Relaxed structures: C2/m TaSb2(20-1) on I-42m Cu2CdSnTe4(101)

5 cells of TaSb2(20-1) on 3 of Cu2CdSnTe4(101), with [1-52] along [1-3-1]; the film is strained by +1.5% and −4.4% in the plane and +1.4% along its normal. The learned potential PET-MAD placed the film on the substrate, for up to three pairs of terminations. DFT then relaxed up to 6 Å on each side of the interface, with the rest of the substrate held and the rest of the film rigid, and the same atoms of each slab alone.

The interface (12 Cd, 24 Cu, 60 Sb, 12 Sn, 30 Ta and 48 Te atoms), relaxed in r2SCAN+rVV10:
186
Lattice="9.3205 6.9127 0 -9.3205 6.9127 0 0 0 50.4" pbc="T T F"
Te -1.74 1.602 7.161
Te -4.846 8.514 7.161
Te 1.367 8.514 7.161
Te -7.605 6.287 7.986
Te -1.391 6.287 7.986
Te 4.822 6.287 7.986
Sn -2.703 3.856 8.226
Sn 3.51 3.856 8.226
Sn 0.403 10.768 8.226
Cu 0.068 1.114 8.983
Cu -3.039 8.027 8.983
Cu 3.174 8.027 8.983
Te 1.433 3.14 9.89
Te -1.674 10.053 9.89
Te 4.539 10.053 9.89
Cd -6.277 5.512 10.391
Cd -0.064 5.512 10.391
Cd 6.15 5.512 10.391
Te -4.604 7.695 11.03
Te 1.609 7.695 11.03
Te 7.823 7.695 11.03
Cu -3.096 2.671 11.804
Cu 3.117 2.671 11.804
Cu 0.01 9.583 11.804
Te -1.566 4.585 12.628
Te 4.648 4.585 12.628
Te 1.541 11.497 12.628
Sn -3.107 6.844 13.216
Sn 3.107 6.844 13.216
Sn 0 13.757 13.216
Te 1.541 2.19 13.804
Te -1.566 9.103 13.804
Te 4.648 9.103 13.804
Cu 0 4.086 14.604
Cu -3.107 10.998 14.604
Cu 3.107 10.998 14.604
Te -4.648 5.97 15.381
Te 1.566 5.97 15.381
Te 7.78 5.97 15.381
Cd -6.214 8.24 15.991
Cd 0 8.24 15.991
Cd 6.214 8.24 15.991
Te -1.541 3.598 16.602
Te 4.673 3.598 16.602
Te 1.566 10.511 16.602
Cu -3.107 5.482 17.379
Cu 3.107 5.482 17.379
Cu 0 12.395 17.379
Te -7.78 7.377 18.178
Te -1.566 7.377 18.178
Te 4.648 7.377 18.178
Sn 0 2.724 18.767
Sn -3.107 9.636 18.767
Sn 3.107 9.636 18.767
Te -4.673 4.983 19.355
Te 1.541 4.983 19.355
Te -1.566 11.896 19.355
Cu -6.214 6.878 20.154
Cu 0 6.878 20.154
Cu 6.214 6.878 20.154
Te -1.541 1.85 20.931
Te -4.648 8.762 20.931
Te 1.566 8.762 20.931
Cd -3.107 4.12 21.542
Cd 3.107 4.12 21.542
Cd 0 11.033 21.542
Te -7.755 6.391 22.153
Te -1.541 6.391 22.153
Te 4.673 6.391 22.153
Cu 0 1.362 22.93
Cu -3.107 8.275 22.93
Cu 3.107 8.275 22.93
Te 1.512 3.286 23.672
Te -1.611 10.19 23.658
Te 4.603 10.216 23.697
Sn -6.268 5.556 24.344
Sn 0.046 5.581 24.343
Sn 6.31 5.629 24.283
Te -4.643 7.741 24.956
Te 1.62 7.802 24.996
Te 7.841 7.864 25.009
Cu -3.018 2.911 25.534
Cu 3.252 2.886 25.46
Cu 0.011 9.668 25.537
Te 4.561 4.909 26.279
Te 1.27 11.71 26.355
Te -1.478 4.687 26.511
Cd -3.223 6.871 27.259
Cd 3.138 7.214 27.365
Te -1.76 9.28 27.371
Cd 9.041 7.051 27.523
Te 4.679 9.634 27.558
Te 2.011 2.533 27.684
Cu -3.525 11.018 28.346
Cu 2.633 10.971 28.381
Cu 0.097 4.057 28.469
Sb 7.542 5.872 29.773
Sb -3.682 5.991 29.898
Sb 3.718 5.971 29.881
Sb -7.387 6.081 29.889
Sb 0.047 6.175 29.882
Sb 1.858 8.937 30.015
Sb -5.496 9.045 30.005
Sb -0.136 2.032 30.121
Sb -1.761 9.046 30.171
Sb 5.659 9.012 30.162
Ta -1.779 4.098 30.944
Ta 1.823 4.072 30.862
Ta -3.717 10.99 30.943
Ta 0.147 10.961 30.938
Ta 3.744 10.958 30.896
Ta -5.554 6.77 32.006
Ta -1.85 6.788 32.012
Ta 5.654 6.755 31.954
Ta 0.048 13.663 32.04
Ta 1.905 6.75 32.059
Sb 1.91 1.876 32.607
Sb -3.736 8.778 32.641
Sb 3.755 8.764 32.636
Sb -1.798 1.848 32.659
Sb 0.072 8.755 32.674
Sb -3.687 4.796 33.012
Sb 0.031 4.796 33.025
Sb 3.755 4.793 33.015
Sb -1.809 11.695 33.004
Sb 1.935 11.692 33.032
Sb -5.551 6.596 35.022
Sb -1.823 6.596 35.022
Sb 1.906 6.596 35.022
Sb 5.634 6.596 35.022
Sb 0.042 13.509 35.022
Sb -1.822 2.594 35.33
Sb 1.907 2.594 35.33
Sb -3.685 9.507 35.33
Sb 0.043 9.507 35.33
Sb 3.771 9.507 35.33
Ta -3.687 4.61 35.962
Ta 0.041 4.61 35.962
Ta 3.769 4.61 35.962
Ta -1.823 11.523 35.962
Ta 1.905 11.523 35.962
Ta -7.412 7.353 37.171
Ta -3.684 7.353 37.171
Ta 0.045 7.353 37.171
Ta 3.773 7.353 37.171
Ta 7.501 7.353 37.171
Sb 0.044 2.454 37.803
Sb -5.549 9.367 37.803
Sb -1.82 9.367 37.803
Sb 1.908 9.367 37.803
Sb 5.636 9.367 37.803
Sb -5.549 5.365 38.114
Sb -1.821 5.365 38.114
Sb 1.907 5.365 38.114
Sb 5.636 5.365 38.114
Sb 0.043 12.278 38.114
Sb -7.418 7.181 40.089
Sb -3.69 7.181 40.089
Sb 0.038 7.181 40.089
Sb 3.766 7.181 40.089
Sb 7.494 7.181 40.089
Sb -3.69 3.182 40.505
Sb 0.038 3.182 40.505
Sb 3.766 3.182 40.505
Sb -1.826 10.095 40.505
Sb 1.902 10.095 40.505
Ta -5.553 5.193 41.029
Ta -1.824 5.193 41.029
Ta 1.904 5.193 41.029
Ta 5.632 5.193 41.029
Ta 0.04 12.105 41.029
Ta 0.035 0.943 42.174
Ta -5.557 7.856 42.174
Ta -1.829 7.856 42.174
Ta 1.899 7.856 42.174
Ta 5.627 7.856 42.174
Sb -1.829 3.026 43.053
Sb 1.899 3.026 43.053
Sb -3.693 9.939 43.053
Sb 0.035 9.939 43.053
Sb 3.763 9.939 43.053
Sb -7.42 5.941 43.255
Sb -3.692 5.941 43.255
Sb 0.036 5.941 43.255
Sb 3.764 5.941 43.255
Sb 7.493 5.941 43.255

The strained slab of C2/m TaSb2(20-1) alone (60 Sb and 30 Ta atoms), relaxed in r2SCAN+rVV10:
90
Lattice="9.3205 6.9127 0 -9.3205 6.9127 0 0 0 26.88" pbc="T T F"
Sb -7.102 6.48 6.787
Sb -3.374 6.48 6.787
Sb 0.354 6.48 6.787
Sb 4.083 6.48 6.787
Sb 7.811 6.48 6.787
Sb 0.354 2.461 6.851
Sb -5.238 9.374 6.851
Sb -1.51 9.374 6.851
Sb 2.218 9.374 6.851
Sb 5.947 9.374 6.851
Ta -5.238 4.496 7.782
Ta -1.51 4.496 7.782
Ta 2.219 4.496 7.782
Ta 5.947 4.496 7.782
Ta 0.354 11.409 7.782
Ta -8.966 7.164 8.938
Ta -5.238 7.164 8.938
Ta -1.51 7.164 8.938
Ta 2.219 7.164 8.938
Ta 5.947 7.164 8.938
Sb -1.51 2.274 9.465
Sb 2.219 2.274 9.465
Sb -3.374 9.187 9.465
Sb 0.354 9.187 9.465
Sb 4.082 9.187 9.465
Sb -3.374 5.171 9.882
Sb 0.355 5.171 9.882
Sb 4.083 5.171 9.882
Sb -1.51 12.084 9.882
Sb 2.219 12.084 9.882
Sb -8.966 6.986 11.896
Sb -5.238 6.986 11.896
Sb -1.51 6.986 11.896
Sb 2.218 6.986 11.896
Sb 5.946 6.986 11.896
Sb -1.509 2.984 12.204
Sb 2.219 2.984 12.204
Sb -3.373 9.896 12.204
Sb 0.355 9.896 12.204
Sb 4.083 9.896 12.204
Ta -3.375 5 12.836
Ta 0.354 5 12.836
Ta 4.082 5 12.836
Ta -1.51 11.912 12.836
Ta 2.218 11.912 12.836
Ta -7.1 7.743 14.045
Ta -3.371 7.743 14.045
Ta 0.357 7.743 14.045
Ta 4.085 7.743 14.045
Ta 7.813 7.743 14.045
Sb -3.372 2.844 14.677
Sb 0.356 2.844 14.677
Sb -5.236 9.756 14.677
Sb -1.508 9.756 14.677
Sb 2.22 9.756 14.677
Sb -5.237 5.755 14.988
Sb -1.508 5.755 14.988
Sb 2.22 5.755 14.988
Sb 5.948 5.755 14.988
Sb 0.356 12.667 14.988
Sb -7.106 7.571 16.963
Sb -3.378 7.571 16.963
Sb 0.35 7.571 16.963
Sb 4.079 7.571 16.963
Sb 7.807 7.571 16.963
Sb -3.378 3.572 17.379
Sb 0.35 3.572 17.379
Sb 4.078 3.572 17.379
Sb -1.514 10.484 17.379
Sb 2.214 10.484 17.379
Ta -5.24 5.582 17.902
Ta -1.512 5.582 17.902
Ta 2.216 5.582 17.902
Ta 5.944 5.582 17.902
Ta 0.352 12.495 17.902
Ta 0.347 1.333 19.048
Ta -5.245 8.245 19.048
Ta -1.517 8.245 19.048
Ta 2.211 8.245 19.048
Ta 5.94 8.245 19.048
Sb -1.517 3.416 19.927
Sb 2.212 3.416 19.927
Sb -3.381 10.329 19.927
Sb 0.348 10.329 19.927
Sb 4.076 10.329 19.927
Sb -7.108 6.33 20.129
Sb -3.38 6.33 20.129
Sb 0.349 6.33 20.129
Sb 4.077 6.33 20.129
Sb 7.805 6.33 20.129

The interface (12 Cd, 24 Cu, 60 Sb, 12 Sn, 30 Ta and 48 Te atoms), relaxed in r2SCAN+rVV10:
186
Lattice="9.3205 6.9127 0 -9.3205 6.9127 0 0 0 50.4" pbc="T T F"
Te -7.27 7.304 6.988
Te -1.057 7.304 6.988
Te 5.157 7.304 6.988
Cu -2.826 5.901 7.854
Cu 3.388 5.901 7.854
Cu 0.281 12.813 7.854
Cd 0.604 2.093 8.548
Cd -2.503 9.006 8.548
Cd 3.711 9.006 8.548
Te -4.8 4.843 8.856
Te 1.414 4.843 8.856
Te -1.693 11.756 8.856
Cu -6.438 6.871 9.383
Cu -0.224 6.871 9.383
Cu 5.989 6.871 9.383
Te -1.597 1.739 10.289
Te -4.704 8.652 10.289
Te 1.51 8.652 10.289
Sn -3.082 4.052 10.909
Sn 3.132 4.052 10.909
Sn 0.025 10.964 10.909
Te -7.788 6.31 11.51
Te -1.574 6.31 11.51
Te 4.64 6.31 11.51
Cu 0 1.293 12.292
Cu -3.107 8.206 12.292
Cu 3.107 8.206 12.292
Te 1.566 3.177 13.069
Te -1.541 10.09 13.069
Te 4.673 10.09 13.069
Cd -6.214 5.447 13.68
Cd 0 5.447 13.68
Cd 6.214 5.447 13.68
Te -4.648 7.718 14.29
Te 1.566 7.718 14.29
Te 7.78 7.718 14.29
Cu -3.107 2.689 15.067
Cu 3.107 2.689 15.067
Cu 0 9.602 15.067
Te -1.566 4.585 15.867
Te 4.648 4.585 15.867
Te 1.541 11.497 15.867
Sn -3.107 6.844 16.455
Sn 3.107 6.844 16.455
Sn 0 13.757 16.455
Te 1.541 2.19 17.043
Te -1.566 9.103 17.043
Te 4.648 9.103 17.043
Cu 0 4.086 17.843
Cu -3.107 10.998 17.843
Cu 3.107 10.998 17.843
Te -4.648 5.97 18.62
Te 1.566 5.97 18.62
Te 7.78 5.97 18.62
Cd -6.214 8.24 19.23
Cd 0 8.24 19.23
Cd 6.214 8.24 19.23
Te -1.541 3.598 19.841
Te 4.673 3.598 19.841
Te 1.566 10.511 19.841
Cu -3.107 5.482 20.618
Cu 3.107 5.482 20.618
Cu 0 12.395 20.618
Te -7.78 7.377 21.418
Te -1.566 7.377 21.418
Te 4.648 7.377 21.418
Sn 0 2.724 22.006
Sn -3.107 9.636 22.006
Sn 3.107 9.636 22.006
Te -4.673 4.983 22.594
Te 1.541 4.983 22.594
Te -1.566 11.896 22.594
Cu 6.26 6.892 23.337
Cu -6.252 6.871 23.436
Cu 0.031 6.912 23.42
Te -1.58 1.88 24.178
Te -4.582 8.7 24.193
Te 1.577 8.86 24.191
Cd 3.055 3.984 24.736
Cd -2.929 4.293 24.731
Cd -0.056 11.085 24.817
Te 4.544 6.348 25.123
Te -7.881 6.481 25.421
Te -1.398 6.513 25.536
Cu 3.471 8.561 25.915
Cu -2.954 8.437 26.2
Cu -0.222 1.384 26.326
Te 1.528 3.161 26.937
Te -4.435 3.44 27.047
Te -1.6 10.409 27.026
Sn 5.711 5.425 27.484
Sn -6.16 5.676 27.468
Sn 0.419 5.633 27.551
Te 2.243 7.774 27.993
Te 7.02 7.867 27.958
Te -4.736 8.025 28.023
Sb -1.023 3.02 30.141
Sb 0.655 9.873 30.111
Sb 2.562 2.951 30.219
Sb 4.529 5.797 30.204
Sb -2.894 5.88 30.162
Sb 4.522 9.798 30.174
Sb -2.919 9.891 30.214
Sb -0.967 12.732 30.243
Sb -6.752 5.846 30.271
Sb 0.651 5.832 30.387
Ta 2.581 7.826 30.904
Ta 6.475 7.846 30.944
Ta -4.816 7.857 30.995
Ta 0.75 0.983 31.136
Ta -1.157 7.914 31.16
Ta -2.959 3.651 32.227
Ta 4.497 3.67 32.248
Ta 2.607 10.568 32.198
Ta 0.746 3.681 32.323
Ta -1.106 10.569 32.334
Sb -4.81 5.677 32.778
Sb 2.633 5.697 32.8
Sb 6.379 5.702 32.783
Sb 0.74 12.582 32.838
Sb -1.178 5.681 32.853
Sb 4.488 8.546 33.071
Sb -1.128 1.664 33.207
Sb -6.68 8.582 33.187
Sb -3.012 8.58 33.226
Sb 0.776 8.581 33.189
Sb -2.975 3.493 35.219
Sb 0.753 3.493 35.219
Sb 4.481 3.493 35.219
Sb -1.111 10.406 35.219
Sb 2.617 10.406 35.219
Sb -8.566 6.404 35.527
Sb -4.838 6.404 35.527
Sb -1.11 6.404 35.527
Sb 2.618 6.404 35.527
Sb 6.346 6.404 35.527
Ta -1.111 1.507 36.159
Ta -6.704 8.419 36.159
Ta -2.975 8.419 36.159
Ta 0.753 8.419 36.159
Ta 4.481 8.419 36.159
Ta -4.836 4.25 37.368
Ta -1.108 4.25 37.368
Ta 2.62 4.25 37.368
Ta -2.972 11.163 37.368
Ta 0.756 11.163 37.368
Sb -6.701 6.263 38
Sb -2.973 6.263 38
Sb 0.755 6.263 38
Sb 4.484 6.263 38
Sb 8.212 6.263 38
Sb -2.973 2.262 38.311
Sb 0.755 2.262 38.311
Sb -4.837 9.175 38.311
Sb -1.109 9.175 38.311
Sb 2.619 9.175 38.311
Sb -4.843 4.078 40.285
Sb -1.115 4.078 40.285
Sb 2.614 4.078 40.285
Sb -2.979 10.991 40.285
Sb 0.75 10.991 40.285
Sb -6.707 6.992 40.702
Sb -2.979 6.992 40.702
Sb 0.749 6.992 40.702
Sb 4.478 6.992 40.702
Sb 8.206 6.992 40.702
Ta 0.751 2.09 41.225
Ta -4.841 9.002 41.225
Ta -1.113 9.002 41.225
Ta 2.615 9.002 41.225
Ta 6.344 9.002 41.225
Ta -2.982 4.753 42.37
Ta 0.747 4.753 42.37
Ta 4.475 4.753 42.37
Ta -1.117 11.665 42.37
Ta 2.611 11.665 42.37
Sb -8.574 6.836 43.25
Sb -4.846 6.836 43.25
Sb -1.117 6.836 43.25
Sb 2.611 6.836 43.25
Sb 6.339 6.836 43.25
Sb -1.116 2.837 43.452
Sb 2.612 2.837 43.452
Sb -2.98 9.75 43.452
Sb 0.748 9.75 43.452
Sb 4.476 9.75 43.452
